Relaxed structures: P63mc BeO(10-10) on Pa-3 RuTe2(111)

6 cells of BeO(10-10) on 1 of RuTe2(111), with [1-21-1] along [10-1]; the film is strained by +3.9% and −2.6% in the plane and +0.1% along its normal. The learned potential PET-MAD placed the film on the substrate, for up to three pairs of terminations. DFT then relaxed up to 6 Å on each side of the interface, with the rest of the substrate held and the rest of the film rigid, and the same atoms of each slab alone.

The interface (84 Be, 84 O, 24 Ru and 48 Te atoms), relaxed in r2SCAN+rVV10:
240
Lattice="9.0749 0 0 -4.5375 7.8591 0 0 0 51.2" pbc="T T F"
Te 2.748 0.969 6.628
Te 6.856 1.879 6.633
Te 4.003 4.989 6.638
Te 0.001 5.24 7.34
Ru 4.535 2.616 7.848
Ru 0.043 2.588 7.931
Ru -2.313 6.524 7.931
Ru 2.272 6.61 7.93
Te -4.535 7.857 8.365
Te 5.633 0.664 9.241
Te 2.293 2.647 9.233
Te 5.686 4.546 9.234
Te -1.074 3.244 10.149
Te 2.266 5.306 10.143
Te -1.191 7.167 10.148
Te 0 0.002 11.153
Ru 2.269 1.31 11.546
Ru 6.806 1.31 11.546
Ru 0 5.239 11.546
Ru 4.537 5.239 11.546
Te 4.537 2.62 11.989
Te 1.151 3.284 12.928
Te -2.269 5.22 12.928
Te 1.118 7.214 12.928
Te 2.269 0.019 13.868
Te 7.924 1.955 13.868
Te 3.42 5.885 13.868
Te 4.537 2.62 14.808
Ru 0 0 15.251
Ru 4.537 0 15.251
Ru -2.269 3.93 15.251
Ru 2.269 3.93 15.251
Te 0 5.239 15.694
Te 1.118 1.974 16.633
Te -3.386 5.904 16.633
Te 2.269 7.84 16.633
Te 3.42 0.645 17.573
Te 6.806 2.639 17.573
Te 3.386 4.575 17.573
Te 0 5.239 18.513
Ru 0 2.62 18.956
Ru 4.537 2.62 18.956
Ru -2.269 6.549 18.956
Ru 2.269 6.549 18.956
Te 0 0 19.398
Te 5.688 0.665 20.338
Te 2.269 2.6 20.338
Te 5.655 4.594 20.338
Te -1.118 3.265 21.278
Te 2.269 5.259 21.278
Te -1.151 7.195 21.278
Te 0 0 22.218
Ru 2.27 1.314 22.648
Ru 6.807 1.306 22.67
Ru 0 5.241 22.665
Ru 4.538 5.239 22.663
Te 4.536 2.62 23.105
Te 1.163 3.304 24.036
Te -2.259 5.165 24.035
Te 1.106 7.216 24.058
Te -2.246 7.845 24.904
Te -1.124 1.957 24.982
Te 3.414 5.863 24.99
Te 4.544 2.664 25.944
Ru 4.519 0.02 26.259
Ru -2.239 3.938 26.273
Ru 2.217 3.911 26.281
Ru 4.551 7.822 26.376
Te 0.04 5.24 26.979
Te 6.761 0.469 27.539
Te 1.673 1.687 27.473
Te -3.227 5.926 27.623
O 0.9 1.605 29.949
O 3.158 0.285 29.992
O -1.37 2.918 29.961
O 5.42 4.216 29.989
O 3.165 5.532 29.97
Be -2.147 6.814 30.037
O 0.901 6.846 29.991
Be 6.942 1.594 30.057
Be 0.133 5.529 30.07
Be 0.129 0.279 30.175
Be 4.678 2.91 30.182
Be 2.41 4.238 30.168
Be 4.588 0.147 30.62
Be 2.346 1.444 30.65
Be 0.043 2.797 30.611
Be -2.198 4.083 30.605
O 0.915 4.259 30.646
Be 4.587 5.396 30.639
O -1.351 5.564 30.644
Be 2.327 6.703 30.626
O 7.729 0.336 30.685
O 5.454 1.639 30.657
O 3.178 2.946 30.654
O -3.627 6.884 30.691
O -0.214 2.294 32.245
Be 8.01 0.842 32.279
O 2.046 0.988 32.256
Be 5.756 2.145 32.272
Be 3.477 3.462 32.294
O 6.586 3.602 32.255
Be 1.202 4.776 32.275
O 4.314 4.91 32.262
Be -1.062 6.079 32.253
O 2.05 6.22 32.261
Be -3.324 7.38 32.281
O -0.221 7.531 32.261
Be 3.467 0.811 33.019
O 6.589 0.988 33.03
Be 1.194 2.128 33.02
O 4.321 2.298 33.023
Be -1.074 3.437 33.014
O 2.047 3.61 33.024
Be 5.738 4.744 33.019
O -0.22 4.918 33.021
Be 3.464 6.058 33.023
O -2.484 6.224 33.027
Be 1.192 7.364 33.018
O 4.321 7.539 33.032
Be 0.066 0.172 34.577
O 3.185 0.332 34.571
Be 6.872 1.482 34.577
O 0.916 1.642 34.571
Be 4.603 2.792 34.577
O -1.353 2.952 34.571
Be 2.335 4.102 34.577
O 5.454 4.262 34.571
Be 0.066 5.412 34.577
O 3.185 5.572 34.571
Be -2.203 6.721 34.577
O 0.916 6.882 34.571
Be 4.604 0.172 35.358
O 7.722 0.333 35.364
Be 2.335 1.482 35.358
O 5.454 1.642 35.364
Be 0.066 2.792 35.358
O 3.185 2.952 35.364
Be -2.203 4.101 35.358
O 0.916 4.262 35.364
Be 4.604 5.411 35.358
O -1.353 5.572 35.364
Be 2.335 6.721 35.358
O -3.622 6.882 35.364
Be 8.006 0.827 36.908
O 2.05 0.988 36.902
Be 5.738 2.137 36.908
O -0.218 2.297 36.902
Be 3.469 3.447 36.908
O 6.588 3.607 36.902
Be 1.2 4.757 36.908
O 4.319 4.917 36.902
Be -1.068 6.066 36.908
O 2.05 6.227 36.902
Be -3.337 7.376 36.908
O -0.218 7.537 36.902
Be 3.469 0.827 37.689
O 6.588 0.988 37.695
Be 1.2 2.137 37.689
O 4.319 2.297 37.695
Be -1.068 3.446 37.689
O 2.05 3.607 37.695
Be 5.738 4.756 37.689
O -0.218 4.917 37.695
Be 3.469 6.066 37.689
O -2.487 6.227 37.695
Be 1.2 7.376 37.689
O 4.319 7.537 37.695
Be 0.066 0.172 39.239
O 3.185 0.332 39.232
Be 6.872 1.482 39.239
O 0.916 1.642 39.232
Be 4.603 2.792 39.239
O -1.353 2.952 39.232
Be 2.335 4.102 39.239
O 5.454 4.262 39.232
Be 0.066 5.412 39.239
O 3.185 5.572 39.232
Be -2.203 6.721 39.239
O 0.916 6.882 39.232
Be 4.604 0.172 40.019
O 7.722 0.333 40.026
Be 2.335 1.482 40.019
O 5.454 1.642 40.026
Be 0.066 2.792 40.019
O 3.185 2.952 40.026
Be -2.203 4.101 40.019
O 0.916 4.262 40.026
Be 4.604 5.411 40.019
O -1.353 5.572 40.026
Be 2.335 6.721 40.019
O -3.622 6.882 40.026
Be 8 0.813 41.577
O 2.048 0.985 41.566
Be 5.731 2.123 41.577
O -0.22 2.295 41.566
Be 3.462 3.433 41.577
O 6.586 3.604 41.566
Be 1.193 4.743 41.577
O 4.317 4.914 41.566
Be -1.075 6.053 41.577
O 2.048 6.224 41.566
Be -3.344 7.362 41.577
O -0.22 7.534 41.566
Be 3.478 0.842 42.303
O 6.583 0.979 42.338
Be 1.209 2.152 42.303
O 4.314 2.289 42.338
Be -1.059 3.462 42.303
O 2.045 3.599 42.338
Be 5.747 4.771 42.303
O -0.224 4.909 42.338
Be 3.478 6.081 42.303
O -2.492 6.219 42.338
Be 1.209 7.391 42.303
O 4.314 7.529 42.338
O 3.182 0.328 43.932
O 0.913 1.638 43.932
O -1.356 2.948 43.932
O 5.45 4.258 43.932
O 3.182 5.567 43.932
O 0.913 6.877 43.932
Be 0.056 0.155 43.99
Be 6.863 1.465 43.99
Be 4.594 2.775 43.99
Be 2.325 4.085 43.99
Be 0.056 5.395 43.99
Be -2.212 6.705 43.99
Be 4.685 0.312 44.401
Be 2.416 1.622 44.401
Be 0.147 2.932 44.401
Be -2.121 4.242 44.401
Be 4.685 5.551 44.401
Be 2.416 6.861 44.401
O 7.699 0.294 44.623
O 5.43 1.604 44.623
O 3.162 2.914 44.623
O 0.893 4.224 44.623
O -1.376 5.533 44.623
O -3.645 6.843 44.623

The strained slab of P63mc BeO(10-10) alone (84 Be and 84 O atoms), relaxed in r2SCAN+rVV10:
168
Lattice="9.0749 0 0 -4.5375 7.8591 0 0 0 28" pbc="T T F"
O 3.162 0.3 6.665
O 0.893 1.61 6.666
O -1.375 2.92 6.666
O 5.431 4.23 6.665
O 3.162 5.54 6.666
O 0.893 6.85 6.666
Be 0.148 0.319 6.876
Be 6.954 1.629 6.876
Be 4.685 2.939 6.876
Be 2.417 4.249 6.876
Be 0.148 5.559 6.876
Be -2.121 6.868 6.876
Be 4.595 0.163 7.291
Be 2.326 1.472 7.291
Be 0.058 2.782 7.291
Be -2.211 4.092 7.291
Be 4.595 5.402 7.291
Be 2.326 6.712 7.291
O 7.722 0.34 7.352
O 5.453 1.649 7.352
O 3.185 2.959 7.352
O 0.916 4.269 7.353
O -1.353 5.579 7.352
O -3.622 6.889 7.352
Be 8.015 0.848 8.986
O 2.046 0.986 8.957
Be 5.747 2.157 8.986
O -0.223 2.296 8.957
Be 3.478 3.467 8.986
O 6.584 3.606 8.957
Be 1.209 4.777 8.986
O 4.314 4.916 8.957
Be -1.06 6.087 8.986
O 2.046 6.226 8.957
Be -3.328 7.397 8.986
O -0.222 7.535 8.957
Be 3.461 0.817 9.716
O 6.587 0.993 9.727
Be 1.192 2.127 9.716
O 4.318 2.302 9.727
Be -1.077 3.437 9.716
O 2.05 3.613 9.727
Be 5.729 4.747 9.716
O -0.219 4.923 9.727
Be 3.461 6.057 9.716
O -2.488 6.232 9.727
Be 1.192 7.366 9.716
O 4.318 7.542 9.727
Be 0.065 0.177 11.279
O 3.184 0.337 11.273
Be 6.871 1.487 11.279
O 0.915 1.647 11.273
Be 4.603 2.796 11.279
O -1.353 2.957 11.273
Be 2.334 4.106 11.279
O 5.453 4.267 11.273
Be 0.065 5.416 11.279
O 3.184 5.577 11.273
Be -2.204 6.726 11.279
O 0.915 6.886 11.273
Be 4.603 0.176 12.06
O 7.721 0.337 12.066
Be 2.334 1.486 12.06
O 5.453 1.647 12.066
Be 0.065 2.796 12.06
O 3.184 2.957 12.066
Be -2.203 4.106 12.06
O 0.915 4.267 12.066
Be 4.603 5.416 12.06
O -1.353 5.577 12.066
Be 2.334 6.726 12.06
O -3.622 6.886 12.066
Be 8.006 0.832 13.61
O 2.05 0.992 13.603
Be 5.737 2.142 13.61
O -0.219 2.302 13.603
Be 3.468 3.451 13.61
O 6.587 3.612 13.603
Be 1.199 4.761 13.61
O 4.318 4.922 13.603
Be -1.069 6.071 13.61
O 2.05 6.231 13.603
Be -3.338 7.381 13.61
O -0.219 7.541 13.603
Be 3.469 0.831 14.39
O 6.587 0.992 14.396
Be 1.2 2.141 14.39
O 4.318 2.302 14.396
Be -1.069 3.451 14.39
O 2.05 3.612 14.396
Be 5.737 4.761 14.39
O -0.219 4.922 14.396
Be 3.469 6.071 14.39
O -2.488 6.231 14.396
Be 1.2 7.381 14.39
O 4.318 7.541 14.396
Be 0.065 0.177 15.94
O 3.184 0.337 15.934
Be 6.871 1.487 15.94
O 0.915 1.647 15.934
Be 4.603 2.796 15.94
O -1.353 2.957 15.934
Be 2.334 4.106 15.94
O 5.453 4.267 15.934
Be 0.065 5.416 15.94
O 3.184 5.577 15.934
Be -2.204 6.726 15.94
O 0.915 6.886 15.934
Be 4.603 0.176 16.721
O 7.721 0.337 16.727
Be 2.334 1.486 16.721
O 5.453 1.647 16.727
Be 0.065 2.796 16.721
O 3.184 2.957 16.727
Be -2.203 4.106 16.721
O 0.915 4.267 16.727
Be 4.603 5.416 16.721
O -1.353 5.577 16.727
Be 2.334 6.726 16.721
O -3.622 6.886 16.727
Be 7.999 0.818 18.279
O 2.047 0.989 18.267
Be 5.73 2.128 18.279
O -0.221 2.299 18.267
Be 3.461 3.438 18.279
O 6.585 3.609 18.267
Be 1.193 4.747 18.279
O 4.316 4.919 18.267
Be -1.076 6.057 18.279
O 2.047 6.229 18.267
Be -3.345 7.367 18.279
O -0.221 7.539 18.267
Be 3.477 0.846 19.004
O 6.582 0.984 19.039
Be 1.209 2.156 19.004
O 4.313 2.294 19.039
Be -1.06 3.466 19.004
O 2.044 3.604 19.039
Be 5.746 4.776 19.004
O -0.224 4.913 19.039
Be 3.477 6.086 19.004
O -2.493 6.223 19.039
Be 1.209 7.396 19.004
O 4.313 7.533 19.039
O 3.181 0.333 20.633
O 0.912 1.643 20.633
O -1.357 2.952 20.633
O 5.45 4.262 20.633
O 3.181 5.572 20.633
O 0.912 6.882 20.633
Be 0.056 0.16 20.692
Be 6.862 1.47 20.692
Be 4.593 2.78 20.692
Be 2.324 4.09 20.692
Be 0.056 5.399 20.692
Be -2.213 6.709 20.692
Be 4.684 0.316 21.103
Be 2.415 1.626 21.103
Be 0.147 2.936 21.103
Be -2.122 4.246 21.103
Be 4.684 5.556 21.103
Be 2.415 6.866 21.103
O 7.698 0.299 21.325
O 5.429 1.609 21.325
O 3.161 2.918 21.325
O 0.892 4.228 21.325
O -1.377 5.538 21.325
O -3.646 6.848 21.325

The interface (84 Be, 84 O, 24 Ru and 48 Te atoms), relaxed in r2SCAN+rVV10:
240
Lattice="9.0749 0 0 -4.5375 7.8591 0 0 0 51.84" pbc="T T F"
Te 5.974 0.537 6.527
Te 3.188 0.649 6.958
Te 3.909 4.908 7.158
Te -0.008 5.193 7.929
Ru 4.409 2.576 8.419
Ru 2.209 6.644 8.397
Ru -2.262 6.506 8.456
Ru 0.085 2.693 8.582
Te 0.005 0.081 8.759
Te 5.65 0.698 9.823
Te 2.282 2.634 9.804
Te 5.649 4.543 9.756
Te 2.275 5.318 10.708
Te -1.184 7.161 10.698
Te -1.097 3.257 10.754
Te 4.536 7.851 11.639
Ru 2.269 1.31 12.105
Ru 6.806 1.31 12.105
Ru 0 5.239 12.105
Ru 4.537 5.239 12.105
Te 4.537 2.62 12.548
Te 1.151 3.284 13.488
Te -2.269 5.22 13.488
Te 1.118 7.214 13.488
Te 2.269 0.019 14.428
Te 7.924 1.955 14.428
Te 3.42 5.885 14.428
Te 4.537 2.62 15.368
Ru 0 0 15.81
Ru 4.537 0 15.81
Ru -2.269 3.93 15.81
Ru 2.269 3.93 15.81
Te 0 5.239 16.253
Te 1.118 1.974 17.193
Te -3.386 5.904 17.193
Te 2.269 7.84 17.193
Te 3.42 0.645 18.133
Te 6.806 2.639 18.133
Te 3.386 4.575 18.133
Te 0 5.239 19.073
Ru 0 2.62 19.515
Ru 4.537 2.62 19.515
Ru -2.269 6.549 19.515
Ru 2.269 6.549 19.515
Te 0 0 19.958
Te 5.688 0.665 20.898
Te 2.269 2.6 20.898
Te 5.655 4.594 20.898
Te -1.118 3.265 21.837
Te 2.269 5.259 21.837
Te -1.151 7.195 21.837
Te 0 0 22.777
Ru 2.27 1.311 23.22
Ru 6.806 1.311 23.225
Ru -0.001 5.241 23.216
Ru 4.539 5.239 23.215
Te 4.54 2.62 23.668
Te 1.148 3.287 24.596
Te -2.258 5.188 24.576
Te 1.096 7.22 24.599
Te 7.92 1.971 25.549
Te 3.4 5.861 25.508
Te -2.256 7.851 25.494
Te 4.561 2.628 26.508
Ru 2.236 3.891 26.82
Ru -2.26 3.995 26.802
Ru 0.014 7.855 26.846
Ru 4.494 7.845 26.897
Te 0.018 5.191 27.474
Te 1.675 1.657 28.041
Te 6.76 0.058 28.159
Te 5.455 5.719 28.153
O -0.893 1.622 30.736
O 5.905 2.923 30.71
O 3.635 4.229 30.723
O 1.369 5.55 30.733
O -0.903 6.859 30.723
O 1.361 0.297 30.759
Be 7.411 0.306 30.855
Be 5.157 1.626 30.934
Be 2.885 2.934 30.923
Be 0.616 4.252 30.916
Be -1.655 5.559 30.919
Be -3.922 6.837 30.889
Be 2.801 0.164 31.373
O 5.924 0.349 31.441
Be 0.522 1.47 31.391
O 3.657 1.652 31.416
Be 7.339 2.789 31.355
O 1.387 2.965 31.412
Be 5.071 4.093 31.363
O -0.88 4.276 31.408
Be 2.805 5.412 31.354
Be 0.531 6.722 31.365
O 3.658 6.89 31.406
O -3.142 5.576 31.456
Be 6.225 0.851 33.041
O 0.251 0.996 33.022
Be 3.952 2.162 33.048
O 7.059 2.308 33.014
Be 1.684 3.477 33.044
O 4.789 3.61 33.015
Be -0.587 4.784 33.044
O 2.522 4.924 33.015
Be -2.857 6.091 33.048
O 0.25 6.233 33.017
Be 3.949 7.4 33.03
O -2.013 7.545 33.022
Be 1.667 0.824 33.78
O 4.794 1 33.791
Be -0.604 2.136 33.778
O 2.523 2.311 33.787
Be 6.206 3.445 33.777
O 0.255 3.621 33.786
Be 3.937 4.756 33.776
O -2.012 4.928 33.793
Be 1.668 6.066 33.776
O 4.79 6.24 33.79
Be -0.6 7.375 33.78
O 2.526 7.548 33.788
Be 7.346 0.183 35.34
O 1.39 0.344 35.334
Be 5.077 1.493 35.34
O -0.879 1.654 35.334
Be 2.808 2.803 35.34
O 5.927 2.964 35.334
Be 0.539 4.113 35.34
O 3.658 4.273 35.334
Be -1.729 5.423 35.34
O 1.39 5.583 35.334
Be 5.077 6.733 35.34
O -0.879 6.893 35.334
Be 2.808 0.183 36.121
O 5.927 0.344 36.127
Be 0.54 1.493 36.121
O 3.658 1.654 36.127
Be 7.346 2.803 36.121
O 1.389 2.964 36.127
Be 5.077 4.113 36.121
O -0.879 4.274 36.127
Be 2.808 5.423 36.121
O -3.148 5.583 36.127
Be 0.54 6.732 36.121
O 3.658 6.893 36.127
Be 6.211 0.838 37.671
O 0.255 0.999 37.665
Be 3.942 2.148 37.671
O 7.061 2.309 37.665
Be 1.674 3.458 37.671
O 4.793 3.619 37.665
Be -0.595 4.768 37.671
O 2.524 4.928 37.665
Be -2.864 6.078 37.671
O 0.255 6.238 37.665
Be 3.942 7.388 37.671
O -2.014 7.548 37.665
Be 1.674 0.838 38.452
O 4.793 0.999 38.458
Be -0.595 2.148 38.452
O 2.524 2.309 38.458
Be 6.211 3.458 38.452
O 0.255 3.619 38.458
Be 3.943 4.768 38.452
O -2.014 4.928 38.458
Be 1.674 6.078 38.452
O 4.793 6.238 38.458
Be -0.595 7.387 38.452
O 2.524 7.548 38.458
Be 7.346 0.183 40.002
O 1.39 0.344 39.996
Be 5.077 1.493 40.002
O -0.879 1.654 39.996
Be 2.808 2.803 40.002
O 5.927 2.964 39.996
Be 0.539 4.113 40.002
O 3.658 4.273 39.996
Be -1.729 5.423 40.002
O 1.39 5.583 39.996
Be 5.077 6.733 40.002
O -0.879 6.893 39.996
Be 2.808 0.183 40.783
O 5.927 0.344 40.789
Be 0.54 1.493 40.783
O 3.658 1.654 40.789
Be 7.346 2.803 40.783
O 1.389 2.964 40.789
Be 5.077 4.113 40.783
O -0.879 4.274 40.789
Be 2.808 5.423 40.783
O -3.148 5.583 40.789
Be 0.54 6.732 40.783
O 3.658 6.893 40.789
Be 6.204 0.825 42.34
O 0.253 0.996 42.329
Be 3.936 2.134 42.34
O 7.059 2.306 42.329
Be 1.667 3.444 42.34
O 4.79 3.616 42.329
Be -0.602 4.754 42.34
O 2.522 4.926 42.329
Be -2.871 6.064 42.34
O 0.253 6.236 42.329
Be 3.936 7.374 42.34
O -2.016 7.545 42.329
Be 1.683 0.853 43.066
O 4.787 0.991 43.101
Be -0.586 2.163 43.066
O 2.519 2.3 43.101
Be 6.22 3.473 43.066
O 0.25 3.61 43.101
Be 3.952 4.783 43.066
O -2.019 4.92 43.101
Be 1.683 6.093 43.066
O 4.787 6.23 43.101
Be -0.586 7.402 43.066
O 2.519 7.54 43.101
O 1.386 0.339 44.695
O -0.882 1.649 44.695
O 5.924 2.959 44.695
O 3.655 4.269 44.695
O 1.386 5.579 44.695
O -0.882 6.889 44.695
Be 7.336 0.167 44.753
Be 5.067 1.477 44.753
Be 2.799 2.787 44.753
Be 0.53 4.096 44.753
Be -1.739 5.406 44.753
Be 5.067 6.716 44.753
Be 2.89 0.323 45.164
Be 0.621 1.633 45.164
Be -1.648 2.943 45.164
Be 5.158 4.253 45.164
Be 2.89 5.563 45.164
Be 0.621 6.872 45.164
O 5.904 0.305 45.386
O 3.635 1.615 45.386
O 1.366 2.925 45.386
O -0.902 4.235 45.386
O -3.171 5.545 45.386
O 3.635 6.855 45.386
